Relaxed point defects in SnW2O8 (P2/c)

Each is one defect in a periodic cell, named by the atoms that it adds and removes. Nearby atoms may have rearranged, and its site needn't be the most stable one. Unless it was free, the lattice is the bulk crystal's, which may come from another functional.

O in place of one Sn atom (O65Sn7W16, charge +2, atomic moments summing to 1.6 μB), loosely relaxed in r2SCAN:
88
Lattice="0.0773 5.8191 9.4113 -0.0773 5.8191 -9.4113 -9.8876 5.8191 -0.0049" pbc="T T T"
O -9.741 12.018 -8.45
O -1.04 6.267 -7.946
O -0.513 5.143 -5.852
O -7.904 12.562 -5.881
O -2.911 6.669 -5.779
O -5.58 11.049 -5.838
O -5.352 8.107 -5.712
O -7.718 9.353 -5.743
O -2.828 9.364 -5.704
O -0.424 8.206 -5.62
W -1.311 3.983 -4.878
W -6.28 9.796 -4.781
W -3.753 7.67 -4.681
W -8.807 13.563 -4.695
O -9.544 9.329 -3.696
O -4.629 9.381 -3.675
O -7.142 8.14 -3.644
O -2.16 8.15 -3.599
O -9.384 12.321 -3.554
O -2.007 4.991 -3.508
O -4.395 6.489 -3.498
O -7.031 10.814 -3.484
O -2.072 10.663 -3.418
Sn -3.693 4.884 -2.42
Sn -8.754 10.73 -2.432
Sn -3.802 10.71 -2.346
O -0.476 10.739 -1.267
O -0.422 4.865 -1.15
O -5.366 5.009 -1.214
O -0.27 8.054 -1.171
O -8.017 12.239 -1.158
O -0.327 2.199 -1.129
O -8.027 6.43 -1.075
O -3.052 6.445 -1.15
O -7.825 9.337 -1.082
O -5.437 10.729 -1.146
O -3.084 12.212 -1.103
O -2.866 3.584 -1.045
O -5.277 8.113 -0.977
O -2.893 9.367 -0.952
O -5.255 14.004 -1.041
O -7.795 15.162 -0.979
W -8.697 7.89 -0.269
W -1.05 9.408 -0.209
W -3.784 7.67 -0.107
W -8.561 13.502 -0.051
W -3.78 13.529 -0.108
W -6.07 3.997 0.086
W -1.272 3.909 0.154
W -6.089 9.726 0.213
O -2.203 2.384 0.886
O -7.081 8.108 1.033
O -2.096 8.093 0.985
O -9.654 9.085 1.038
O -7.024 13.909 1.006
O -9.637 15.108 1.009
O -4.656 3.569 1.063
O -4.635 9.377 1.131
O -1.752 11.133 1.138
O -6.835 5.227 1.152
O -1.832 5.211 1.206
O -4.476 6.696 1.24
O -6.869 11.014 1.184
O -9.444 12.539 1.165
O -4.521 12.546 1.22
Sn -6.156 6.763 2.362
Sn -1.235 6.832 2.407
Sn -6.163 12.566 2.376
O -2.908 6.699 3.515
O -5.465 11.038 3.542
O -7.829 12.538 3.494
O -0.562 5.264 3.572
O -2.722 9.323 3.644
O -5.323 8.101 3.731
O -0.31 8.111 3.721
O -7.68 9.352 3.669
W -6.171 9.738 4.537
W -1.262 3.966 4.571
W -8.535 13.545 4.84
W -3.573 7.722 4.869
O -4.517 9.352 5.685
O -2.134 8.089 5.801
O -7.117 8.195 5.817
O -9.42 9.394 5.755
O -4.334 6.455 5.893
O -6.858 10.695 5.938
O -9.205 12.259 5.881
Sn -8.536 10.718 7.058

O in place of one Sn atom (O65Sn7W16, charge -2), loosely relaxed in r2SCAN:
88
Lattice="0.0773 5.8191 9.4113 -0.0773 5.8191 -9.4113 -9.8876 5.8191 -0.0049" pbc="T T T"
O -0.623 7.341 -7.011
O -3.073 6.54 -5.902
O -5.565 11.02 -5.857
O -7.826 12.475 -5.854
O -0.494 5.046 -5.846
O -2.806 9.293 -5.836
O -5.346 8.111 -5.709
O -7.712 9.293 -5.728
W -1.307 3.931 -4.862
W -6.244 9.748 -4.805
W -3.635 7.6 -4.697
W -8.57 13.479 -4.554
O -2.094 8.067 -3.817
O -9.532 9.28 -3.669
O -4.609 9.355 -3.711
O -7.138 8.081 -3.623
O -2.05 4.96 -3.541
O -4.402 6.465 -3.506
O -7.021 10.718 -3.477
O -9.339 12.228 -3.545
Sn -3.732 4.881 -2.417
Sn -3.772 10.664 -2.37
Sn -8.718 10.658 -2.35
O -0.52 4.872 -1.257
O -0.508 10.729 -1.275
O -5.419 4.962 -1.227
O -3.063 6.43 -1.174
O -5.449 10.72 -1.202
O -3.103 12.228 -1.194
O -2.911 3.572 -1.105
O -0.272 8.043 -1.119
O -8.022 12.183 -1.134
O -5.259 13.985 -1.058
O -0.365 2.221 -1.001
O -8.151 6.378 -0.97
O -5.267 8.106 -1.019
O -7.842 9.3 -0.98
O -2.886 9.323 -1.038
O -7.803 15.142 -1.018
W -3.759 7.704 -0.159
W -8.774 7.801 -0.085
W -8.738 13.514 -0.148
W -3.765 13.522 -0.147
W -6.113 3.949 0.106
W -1.293 3.958 0.144
W -1.212 9.781 0.142
W -6.114 9.749 0.178
O -2.233 2.448 0.845
O -7.027 8.133 1.031
O -2.103 8.108 0.975
O -9.648 9.406 1.005
O -7.047 13.949 0.985
O -9.586 15.146 1.006
O -4.668 3.554 1.051
O -1.937 5.278 1.146
O -4.635 9.384 1.068
O -1.907 11.005 1.089
O -6.811 5.232 1.156
O -4.466 6.732 1.211
O -6.84 11.029 1.185
O -9.446 12.532 1.21
O -4.532 12.547 1.177
O -9.374 6.912 1.554
Sn -6.177 12.645 2.34
Sn -6.128 6.781 2.353
Sn -1.223 6.808 2.366
O -0.6 5.196 3.526
O -2.902 6.678 3.496
O -5.517 11.064 3.549
O -7.827 12.509 3.51
O -0.089 2.395 3.557
O -7.619 9.312 3.643
O -2.717 9.268 3.642
O -5.282 8.124 3.7
O -0.318 8.046 3.75
W -1.307 3.901 4.554
W -6.181 9.769 4.572
W -3.59 7.698 4.839
W -8.532 13.502 4.865
O -9.467 9.303 5.627
O -4.527 9.339 5.675
O -4.349 6.41 5.843
O -2.162 8.048 5.808
O -7.054 8.108 5.793
O -2.012 4.915 5.867
O -6.941 10.725 5.926
O -9.226 12.21 5.894
Sn -8.629 10.633 7.069

O in place of one Sn atom (O65Sn7W16, charge -4), loosely relaxed in r2SCAN:
88
Lattice="0.0773 5.8191 9.4113 -0.0773 5.8191 -9.4113 -9.8876 5.8191 -0.0049" pbc="T T T"
O -2.106 6.543 -8.316
O -0.559 5.124 -5.893
O -5.567 11.03 -5.869
O -7.888 12.541 -5.908
O -3.07 6.567 -5.789
O -7.71 9.313 -5.741
O -2.859 9.331 -5.714
O -5.371 8.092 -5.648
O -0.336 8.222 -5.593
W -1.311 3.969 -4.9
W -6.241 9.76 -4.813
W -3.659 7.609 -4.577
W -8.685 13.529 -4.605
O -2.171 8.093 -3.661
O -9.54 9.321 -3.713
O -4.641 9.374 -3.672
O -7.163 8.106 -3.617
O -2.039 4.959 -3.544
O -7.013 10.755 -3.506
O -9.323 12.237 -3.546
O -4.41 6.421 -3.428
Sn -3.676 4.812 -2.373
Sn -8.683 10.659 -2.352
Sn -3.713 10.693 -2.372
O -0.467 4.938 -1.275
O -5.349 4.901 -1.213
O -7.998 6.46 -1.233
O -5.399 10.747 -1.216
O -0.432 10.736 -1.213
O -7.999 12.251 -1.156
O -3.101 12.259 -1.2
O -2.816 3.521 -1.062
O -3.057 6.413 -1.147
O -5.256 8.087 -1.064
O -0.267 8.111 -1.055
O -2.866 9.289 -1.049
O -7.761 9.371 -1.025
O -7.756 15.144 -0.975
O -0.381 2.273 -0.926
O -5.145 13.927 -0.897
W -3.781 7.696 -0.155
W -8.74 7.639 -0.06
W -8.668 13.53 -0.11
W -3.577 13.485 0.044
W -6.01 3.865 0.12
W -1.146 9.66 0.067
W -6.146 9.769 0.11
W -1.13 3.955 0.163
O -1.943 10.987 0.95
O -7.023 8.12 0.987
O -2.099 8.101 0.993
O -4.66 9.343 1.018
O -9.508 9.398 1.033
O -7.041 13.926 1.032
O -2.252 2.773 1.098
O -6.748 5.184 1.127
O -1.783 5.357 1.091
O -9.587 15.126 1.064
O -4.631 3.536 1.176
O -9.266 6.597 1.18
O -4.484 6.717 1.209
O -6.835 11.036 1.163
O -9.38 12.541 1.227
O -4.546 12.54 1.27
Sn -6.177 6.767 2.327
Sn -1.198 6.797 2.375
Sn -6.174 12.604 2.397
O -2.899 6.698 3.473
O -7.844 12.513 3.521
O -0.596 5.202 3.554
O -2.728 9.299 3.622
O -7.678 9.362 3.624
O -5.523 11.014 3.552
O -5.299 8.105 3.681
O -0.32 8.089 3.714
W -1.274 3.868 4.563
W -6.224 9.721 4.579
W -3.595 7.704 4.823
W -8.549 13.526 4.869
O -7.098 8.162 5.735
O -4.523 9.32 5.679
O -4.338 6.41 5.817
O -2.155 8.058 5.772
O -9.431 9.376 5.778
O -1.956 4.907 5.939
O -6.891 10.766 5.911
O -9.257 12.237 5.865
Sn -8.55 10.672 7.081

O in place of one Sn atom (O65Sn7W16, charge +1, atomic moments summing to 0.8 μB), loosely relaxed in r2SCAN:
88
Lattice="0.0773 5.8191 9.4113 -0.0773 5.8191 -9.4113 -9.8876 5.8191 -0.0049" pbc="T T T"
O -9.73 12.023 -8.449
O -1.033 6.26 -7.915
O -7.968 12.58 -5.953
O -0.515 5.15 -5.841
O -2.937 6.652 -5.799
O -5.592 11.056 -5.834
O -5.363 8.108 -5.715
O -2.83 9.333 -5.707
O -7.727 9.356 -5.74
O -0.372 8.242 -5.586
W -1.314 3.984 -4.875
W -6.283 9.79 -4.786
W -3.747 7.673 -4.698
W -8.688 13.562 -4.6
O -9.548 9.323 -3.694
O -4.63 9.372 -3.683
O -7.148 8.129 -3.647
O -2.135 8.124 -3.611
O -2.011 4.983 -3.497
O -4.375 6.503 -3.494
O -7.026 10.789 -3.473
O -9.382 12.3 -3.529
O -2.061 10.621 -3.42
Sn -3.704 4.883 -2.418
Sn -8.754 10.725 -2.431
Sn -3.772 10.701 -2.367
O -0.455 10.739 -1.26
O -5.37 5.003 -1.203
O -5.423 10.724 -1.169
O -0.328 2.206 -1.127
O -0.425 4.866 -1.146
O -8.035 6.431 -1.083
O -3.061 6.438 -1.133
O -0.267 8.071 -1.142
O -7.829 9.333 -1.079
O -8.01 12.235 -1.145
O -3.084 12.208 -1.105
O -2.868 3.579 -1.04
O -5.27 8.114 -0.988
O -5.255 13.999 -1.039
O -7.789 15.163 -0.967
O -2.885 9.364 -0.943
W -8.699 7.878 -0.261
W -1.048 9.432 -0.191
W -3.789 7.672 -0.094
W -3.786 13.522 -0.107
W -8.561 13.499 -0.049
W -6.077 3.996 0.101
W -1.272 3.901 0.156
W -6.086 9.728 0.189
O -2.203 2.375 0.888
O -7.08 8.118 1.011
O -2.092 8.085 0.991
O -9.656 9.084 1.038
O -7.024 13.905 1.013
O -9.634 15.115 1.025
O -4.656 3.557 1.069
O -4.632 9.378 1.114
O -1.753 11.121 1.128
O -6.827 5.234 1.157
O -1.843 5.204 1.202
O -4.505 6.707 1.244
O -6.86 11.014 1.166
O -9.447 12.538 1.168
O -4.523 12.539 1.222
Sn -6.187 6.792 2.392
Sn -1.238 6.82 2.416
Sn -6.163 12.546 2.39
O -2.924 6.715 3.506
O -7.847 12.541 3.484
O -0.565 5.261 3.558
O -2.72 9.344 3.635
O -7.686 9.415 3.635
O -5.466 11.034 3.559
O -5.306 8.135 3.705
O -0.317 8.118 3.718
W -1.23 3.92 4.542
W -6.219 9.747 4.57
W -8.544 13.54 4.842
W -3.601 7.73 4.863
O -7.103 8.172 5.72
O -4.517 9.355 5.695
O -2.15 8.091 5.786
O -9.438 9.404 5.772
O -4.334 6.45 5.886
O -6.848 10.794 5.931
O -9.226 12.267 5.885
Sn -8.52 10.701 7.035

O in place of one Sn atom (O65Sn7W16, charge -1, atomic moments summing to 0.9 μB), loosely relaxed in r2SCAN:
88
Lattice="0.0773 5.8191 9.4113 -0.0773 5.8191 -9.4113 -9.8876 5.8191 -0.0049" pbc="T T T"
O -0.638 7.245 -7.039
O -3.066 6.565 -5.904
O -5.564 11.018 -5.855
O -7.839 12.485 -5.879
O -0.524 5.069 -5.832
O -2.844 9.324 -5.819
O -5.349 8.112 -5.702
O -7.717 9.293 -5.719
W -1.313 3.927 -4.853
W -6.247 9.75 -4.801
W -3.645 7.611 -4.7
W -8.534 13.503 -4.554
O -2.081 8.1 -3.835
O -9.534 9.287 -3.669
O -4.619 9.364 -3.696
O -7.14 8.082 -3.618
O -9.344 12.254 -3.575
O -2.048 4.951 -3.522
O -4.391 6.459 -3.517
O -7.021 10.733 -3.48
Sn -3.733 4.878 -2.411
Sn -8.725 10.692 -2.381
Sn -3.805 10.679 -2.348
O -0.504 10.726 -1.288
O -0.501 4.879 -1.248
O -5.411 4.956 -1.224
O -3.064 6.432 -1.174
O -5.465 10.732 -1.177
O -3.103 12.227 -1.173
O -2.889 3.577 -1.083
O -0.271 8.039 -1.13
O -8.025 12.187 -1.145
O -0.356 2.216 -1.036
O -8.141 6.41 -0.975
O -5.269 8.122 -0.992
O -7.838 9.291 -1.025
O -2.892 9.33 -1.035
O -5.236 13.987 -1.043
O -7.797 15.142 -1.026
W -3.748 7.704 -0.154
W -8.741 13.517 -0.153
W -8.746 7.864 -0.148
W -3.755 13.52 -0.122
W -6.105 3.945 0.114
W -1.296 3.965 0.131
W -1.207 9.772 0.133
W -6.095 9.742 0.206
O -2.196 2.444 0.859
O -7.044 8.135 1.044
O -2.098 8.106 0.976
O -9.633 9.347 0.984
O -7.041 13.949 0.98
O -9.578 15.139 0.997
O -4.659 3.562 1.061
O -4.622 9.402 1.097
O -1.885 10.996 1.09
O -6.815 5.233 1.152
O -1.921 5.269 1.157
O -4.455 6.737 1.218
O -6.843 11.024 1.196
O -9.443 12.529 1.206
O -4.522 12.547 1.198
O -9.465 6.844 1.557
Sn -6.184 12.649 2.341
Sn -6.118 6.772 2.353
Sn -1.212 6.807 2.373
O -0.129 2.32 3.421
O -0.599 5.17 3.532
O -2.889 6.679 3.505
O -5.514 11.062 3.544
O -7.827 12.51 3.516
O -5.282 8.122 3.702
O -7.627 9.299 3.667
O -2.726 9.27 3.653
O -0.318 8.053 3.754
W -1.363 3.934 4.597
W -6.16 9.769 4.563
W -3.584 7.698 4.845
W -8.53 13.504 4.869
O -9.482 9.283 5.564
O -4.532 9.339 5.68
O -7.03 8.052 5.811
O -2.162 8.051 5.818
O -2.038 4.966 5.886
O -4.355 6.425 5.855
O -6.942 10.693 5.927
O -9.225 12.204 5.896
Sn -8.627 10.629 7.066

O in place of one Sn atom (O65Sn7W16, charge -3, atomic moments summing to 0.9 μB), loosely relaxed in r2SCAN:
88
Lattice="0.0773 5.8191 9.4113 -0.0773 5.8191 -9.4113 -9.8876 5.8191 -0.0049" pbc="T T T"
O -0.469 6.914 -7.514
O -5.601 11.053 -5.866
O -7.933 12.575 -5.933
O -0.509 5.065 -5.806
O -3.037 6.626 -5.848
O -5.373 8.129 -5.69
O -7.74 9.328 -5.73
O -2.86 9.359 -5.745
O -0.35 8.26 -5.551
W -1.329 3.934 -4.848
W -6.269 9.777 -4.81
W -3.668 7.634 -4.628
W -8.693 13.555 -4.593
O -2.208 8.128 -3.674
O -9.544 9.309 -3.667
O -4.661 9.38 -3.69
O -7.156 8.123 -3.624
O -2.056 4.958 -3.509
O -4.434 6.439 -3.488
O -7.032 10.774 -3.496
O -9.369 12.27 -3.543
Sn -3.741 4.859 -2.41
Sn -8.723 10.725 -2.377
Sn -3.726 10.655 -2.375
O -5.402 4.943 -1.205
O -0.485 4.882 -1.222
O -7.946 6.436 -1.194
O -5.395 10.742 -1.194
O -0.44 10.796 -1.152
O -3.09 12.224 -1.17
O -0.313 2.227 -1.137
O -2.885 3.559 -1.083
O -3.071 6.403 -1.15
O -0.27 8.061 -1.086
O -8.015 12.224 -1.132
O -5.243 8.126 -1.027
O -2.864 9.304 -1.01
O -7.789 9.371 -1.046
O -5.244 13.983 -1.033
O -7.792 15.158 -0.965
W -8.681 7.792 -0.297
W -3.753 7.69 -0.142
W -8.733 13.528 -0.112
W -3.749 13.51 -0.122
W -6.095 3.933 0.13
W -1.243 3.903 0.144
W -6.09 9.764 0.166
W -1.202 9.756 0.158
O -2.192 2.401 0.848
O -7.033 8.142 0.97
O -2.1 8.05 0.985
O -9.6 9.24 0.96
O -7.03 13.939 1.016
O -4.646 3.546 1.079
O -9.29 6.549 1.075
O -4.632 9.379 1.082
O -1.993 10.888 1.139
O -9.6 15.09 1.071
O -6.805 5.229 1.153
O -1.873 5.203 1.181
O -4.502 6.734 1.215
O -6.826 11.039 1.175
O -9.434 12.498 1.22
O -4.514 12.54 1.205
Sn -6.187 6.808 2.349
Sn -1.213 6.783 2.383
Sn -6.16 12.629 2.373
O -2.914 6.694 3.488
O -7.832 12.53 3.515
O -0.588 5.217 3.567
O -2.742 9.289 3.647
O -7.697 9.387 3.633
O -5.53 11.041 3.554
O -5.317 8.128 3.692
O -0.334 8.064 3.752
W -1.295 3.895 4.574
W -6.243 9.756 4.586
W -3.613 7.707 4.833
W -8.547 13.526 4.864
O -7.108 8.173 5.736
O -4.551 9.33 5.682
O -4.34 6.416 5.849
O -2.181 8.057 5.8
O -9.458 9.378 5.792
O -6.922 10.769 5.931
O -9.235 12.246 5.892
O -1.964 4.926 5.958
Sn -8.607 10.651 7.091

O in place of one Sn atom (O65Sn7W16, charge +3, atomic moments summing to 2.5 μB), loosely relaxed in r2SCAN:
88
Lattice="0.0773 5.8191 9.4113 -0.0773 5.8191 -9.4113 -9.8876 5.8191 -0.0049" pbc="T T T"
O -9.735 12.048 -8.502
O -1.041 6.316 -7.983
O -7.978 12.539 -5.971
O -0.618 5.156 -5.872
O -2.862 6.942 -5.858
O -7.763 9.371 -5.763
O -5.596 11.058 -5.849
O -5.365 8.124 -5.68
O -2.826 9.286 -5.749
O -0.389 8.24 -5.59
W -1.221 4.002 -4.779
W -6.319 9.782 -4.83
W -8.669 13.534 -4.633
W -3.776 7.762 -4.522
O -7.157 8.136 -3.663
O -2.163 8.079 -3.651
O -9.533 9.348 -3.683
O -4.613 9.377 -3.666
O -9.367 12.281 -3.557
O -2.027 5.01 -3.504
O -4.394 6.424 -3.535
O -2.137 10.657 -3.519
O -7.01 10.785 -3.49
Sn -3.723 4.824 -2.408
Sn -8.7 10.757 -2.393
Sn -3.765 10.694 -2.292
O -0.488 10.725 -1.284
O -0.317 2.232 -1.151
O -0.418 4.884 -1.164
O -5.389 4.981 -1.225
O -3.083 6.418 -1.155
O -2.852 3.56 -1.052
O -8.019 6.452 -1.079
O -0.262 8.054 -1.126
O -7.807 9.353 -1.075
O -5.424 10.735 -1.147
O -7.98 12.249 -1.125
O -3.049 12.21 -1.092
O -5.265 8.116 -0.988
O -2.874 9.338 -0.961
O -5.241 13.976 -1.023
O -7.789 15.152 -0.969
W -8.697 7.905 -0.274
W -1.038 9.408 -0.188
W -3.792 7.652 -0.103
W -3.763 13.522 -0.091
W -8.54 13.5 -0.02
W -1.254 3.926 0.147
W -6.064 3.973 0.096
W -6.074 9.733 0.219
O -2.178 2.394 0.882
O -7.08 8.125 1.013
O -2.103 8.097 1.007
O -9.645 9.107 1.028
O -7.004 13.904 1.033
O -9.625 15.126 1.025
O -4.635 3.568 1.062
O -6.856 5.204 1.134
O -4.616 9.37 1.128
O -1.746 11.157 1.121
O -1.832 5.221 1.204
O -4.509 6.689 1.237
O -6.832 11.024 1.193
O -9.436 12.545 1.194
O -4.471 12.549 1.264
Sn -6.22 6.751 2.33
Sn -1.242 6.827 2.413
Sn -6.122 12.554 2.409
O -2.957 6.639 3.499
O -7.824 12.522 3.495
O -0.561 5.245 3.564
O -7.696 9.39 3.647
O -5.448 11.02 3.576
O -5.33 8.103 3.679
O -0.311 8.105 3.738
O -2.7 9.226 3.76
W -1.108 3.931 4.618
W -6.241 9.773 4.596
W -3.756 7.648 4.766
W -8.543 13.504 4.834
O -7.115 8.151 5.717
O -2.233 8.167 5.669
O -4.577 9.316 5.687
O -9.449 9.419 5.79
O -4.323 6.431 5.922
O -6.89 10.812 5.927
O -9.241 12.253 5.888
Sn -8.52 10.726 7.095

W in place of one O atom (O63Sn8W17, charge +2, atomic moments summing to 1.9 μB), loosely relaxed in r2SCAN:
88
Lattice="0.0773 5.8191 9.4113 -0.0773 5.8191 -9.4113 -9.8876 5.8191 -0.0049" pbc="T T T"
Sn -1.294 6.821 -7.017
O -0.572 5.227 -5.915
O -2.986 6.709 -5.915
O -5.532 11.057 -5.878
O -7.859 12.523 -5.876
O -7.746 9.382 -5.775
O -5.388 8.138 -5.745
O -0.393 8.104 -5.641
O -2.733 9.271 -5.645
W -1.291 3.982 -4.855
W -6.292 9.803 -4.859
W -3.802 7.712 -4.641
W -8.585 13.484 -4.547
O -4.541 6.441 -3.671
O -7.149 8.154 -3.664
O -9.529 9.36 -3.697
O -4.597 9.373 -3.745
O -1.897 5.131 -3.535
O -2.299 7.856 -3.461
O -7.015 10.814 -3.531
O -9.481 12.309 -3.395
Sn -3.716 10.685 -2.385
Sn -3.859 4.944 -2.254
Sn -8.635 10.624 -2.338
W -1.619 6.624 -2.113
O -0.575 5.046 -1.261
O -5.574 4.911 -1.194
O -8.054 6.414 -1.156
O -5.092 8.014 -1.196
O -5.388 10.695 -1.247
O -0.475 10.676 -1.227
O -3.067 12.231 -1.157
O -0.269 2.399 -1.056
O -0.462 7.807 -1.082
O -8.045 12.207 -1.132
O -2.877 3.49 -0.96
O -7.764 9.326 -0.998
O -2.825 9.367 -1.021
O -5.286 13.888 -1.048
O -7.859 15.124 -0.997
W -3.666 7.631 -0.244
W -3.806 13.519 -0.165
W -8.705 7.71 -0.135
W -8.7 13.506 -0.104
W -6.074 9.717 0.108
W -1.258 9.806 0.146
W -6.193 3.926 0.185
W -1.221 3.893 0.193
O -6.991 8.073 0.946
O -9.64 15.093 0.944
O -2.088 2.336 1.044
O -4.691 3.536 1.039
O -4.396 6.575 1.048
O -2.113 8.15 0.992
O -4.595 9.229 0.97
O -9.584 9.416 1.035
O -7.071 13.883 0.994
O -1.875 5.253 1.137
O -6.762 10.98 1.144
O -6.873 5.211 1.215
O -9.452 6.776 1.211
O -1.89 11.093 1.178
O -4.473 12.55 1.226
O -9.415 12.525 1.256
Sn -6.06 6.786 2.313
Sn -6.165 12.575 2.337
Sn -1.214 6.855 2.352
O -0.54 5.248 3.525
O -2.855 6.785 3.519
O -5.524 11.013 3.527
O -7.831 12.546 3.501
O -5.257 8.129 3.711
O -0.318 8.169 3.718
O -7.693 9.293 3.709
O -2.721 9.433 3.686
W -1.156 3.97 4.572
W -6.195 9.75 4.578
W -8.54 13.527 4.844
W -3.572 7.772 4.869
O -9.459 9.313 5.733
O -4.517 9.395 5.726
O -7.067 8.068 5.799
O -2.115 8.226 5.787
O -1.924 4.856 5.94
O -4.25 6.461 5.868
O -6.924 10.727 5.915
O -9.24 12.238 5.862
Sn -8.588 10.667 7.063

W in place of one O atom (O63Sn8W17, charge +4), loosely relaxed in r2SCAN:
88
Lattice="0.0773 5.8191 9.4113 -0.0773 5.8191 -9.4113 -9.8876 5.8191 -0.0049" pbc="T T T"
Sn -1.276 6.823 -7.006
O -0.574 5.229 -5.9
O -2.968 6.698 -5.851
O -5.537 11.051 -5.863
O -7.873 12.508 -5.865
O -5.402 8.114 -5.778
O -7.748 9.413 -5.767
O -0.399 8.097 -5.616
O -2.72 9.199 -5.54
W -1.296 3.957 -4.88
W -6.314 9.825 -4.828
W -3.907 7.708 -4.708
W -8.571 13.484 -4.539
O -4.531 6.443 -3.655
O -7.135 8.159 -3.68
O -9.531 9.349 -3.698
O -4.576 9.339 -3.737
O -1.924 5.09 -3.541
O -7.024 10.843 -3.516
O -9.499 12.318 -3.365
O -2.32 7.742 -3.33
Sn -3.692 10.692 -2.376
Sn -3.81 4.905 -2.293
Sn -8.649 10.604 -2.338
W -1.557 6.637 -2.165
O -0.616 5.078 -1.29
O -5.386 10.672 -1.262
O -5.514 4.925 -1.206
O -8.052 6.421 -1.155
O -5.069 7.976 -1.202
O -0.475 10.699 -1.225
O -0.432 7.853 -1.115
O -8.067 12.186 -1.105
O -3.068 12.235 -1.142
O -5.286 13.887 -1.051
O -0.268 2.431 -1.041
O -2.876 3.493 -0.967
O -7.76 9.323 -1.008
O -2.819 9.368 -1.006
O -7.863 15.117 -1.004
W -3.681 7.668 -0.19
W -3.814 13.525 -0.161
W -8.699 7.712 -0.132
W -8.691 13.508 -0.094
W -6.086 9.718 0.094
W -6.175 3.944 0.159
W -1.23 3.883 0.212
W -1.247 9.836 0.154
O -6.987 8.075 0.943
O -9.628 15.106 0.936
O -4.692 3.546 1.037
O -2.088 8.165 0.996
O -4.588 9.241 0.95
O -9.587 9.454 1.043
O -7.075 13.893 0.977
O -2.093 2.361 1.076
O -1.882 5.292 1.087
O -4.403 6.626 1.091
O -6.796 10.971 1.12
O -6.855 5.222 1.192
O -9.444 6.791 1.22
O -1.889 11.117 1.19
O -9.428 12.524 1.217
O -4.482 12.56 1.238
Sn -6.088 6.782 2.333
Sn -1.23 6.867 2.349
Sn -6.197 12.542 2.293
O -0.548 5.248 3.478
O -2.864 6.764 3.512
O -5.54 11.021 3.517
O -7.835 12.568 3.472
O -5.266 8.125 3.708
O -0.311 8.166 3.705
O -7.702 9.279 3.722
O -2.716 9.419 3.659
W -1.112 3.992 4.573
W -6.194 9.752 4.573
W -8.536 13.529 4.836
W -3.581 7.748 4.861
O -9.458 9.318 5.734
O -4.512 9.39 5.708
O -7.06 8.057 5.808
O -2.123 8.21 5.769
O -9.23 12.231 5.838
O -1.896 4.842 5.948
O -4.25 6.437 5.865
O -6.918 10.72 5.916
Sn -8.584 10.678 7.066

W in place of one O atom (O63Sn8W17, charge +6), loosely relaxed in r2SCAN:
88
Lattice="0.0773 5.8191 9.4113 -0.0773 5.8191 -9.4113 -9.8876 5.8191 -0.0049" pbc="T T T"
Sn -1.314 6.83 -7.003
O -0.581 5.193 -5.978
O -7.93 12.44 -5.888
O -2.984 6.695 -5.833
O -7.736 9.392 -5.774
O -5.528 11.026 -5.844
O -5.398 8.109 -5.74
O -0.427 8.089 -5.611
O -2.739 9.2 -5.511
W -1.29 3.91 -4.978
W -6.31 9.799 -4.826
W -3.897 7.712 -4.671
W -8.501 13.603 -4.651
O -9.537 9.311 -3.759
O -7.153 8.133 -3.667
O -4.596 9.333 -3.687
O -1.881 5.093 -3.646
O -4.503 6.446 -3.611
O -7.001 10.822 -3.495
O -9.553 12.257 -3.474
O -2.321 7.785 -3.293
W -1.246 6.672 -2.409
Sn -8.659 10.565 -2.418
Sn -3.715 10.695 -2.378
Sn -3.655 4.968 -2.284
O -0.56 5.045 -1.349
O -0.483 10.726 -1.257
O -5.415 4.971 -1.232
O -0.5 7.797 -1.188
O -5.409 10.718 -1.159
O -8.087 12.223 -1.194
O -0.261 2.386 -1.053
O -8.034 6.413 -1.148
O -3.082 12.211 -1.127
O -5.274 13.909 -1.062
O -2.84 3.468 -0.996
O -7.804 9.339 -1.016
O -7.843 15.119 -1.038
O -5.135 8.123 -0.946
O -2.865 9.377 -0.946
W -3.805 13.525 -0.163
W -8.729 7.661 -0.099
W -8.579 13.506 -0.068
W -6.111 3.976 0.083
W -6.3 9.781 0.057
W -1.233 9.847 0.098
W -1.212 3.874 0.163
W -3.927 8.14 0.354
O -9.616 15.041 0.841
O -4.669 3.558 1.015
O -1.868 5.279 1.036
O -7.045 8.109 0.993
O -2.068 8.117 0.974
O -9.588 9.407 1.028
O -7.038 13.874 0.96
O -2.095 2.357 1.055
O -6.841 5.216 1.139
O -6.909 11.033 1.127
O -9.425 12.508 1.144
O -9.478 6.721 1.216
O -1.872 11.081 1.172
O -4.487 12.554 1.234
O -4.429 6.705 1.296
O -4.736 9.455 1.26
Sn -1.209 6.782 2.335
Sn -6.162 12.556 2.33
Sn -6.175 6.714 2.38
O -0.524 5.206 3.469
O -2.839 6.719 3.52
O -5.517 10.992 3.514
O -7.821 12.548 3.456
O -0.303 8.124 3.645
O -2.726 9.374 3.586
O -5.287 8.088 3.734
O -7.677 9.23 3.735
W -1.125 3.992 4.589
W -6.09 9.746 4.621
W -3.571 7.714 4.844
W -8.533 13.504 4.825
O -2.115 8.22 5.729
O -4.477 9.408 5.695
O -7.073 7.986 5.847
O -9.467 9.311 5.75
O -9.236 12.202 5.817
O -4.257 6.439 5.879
O -6.904 10.694 5.898
O -1.904 4.848 5.962
Sn -8.573 10.692 7.055
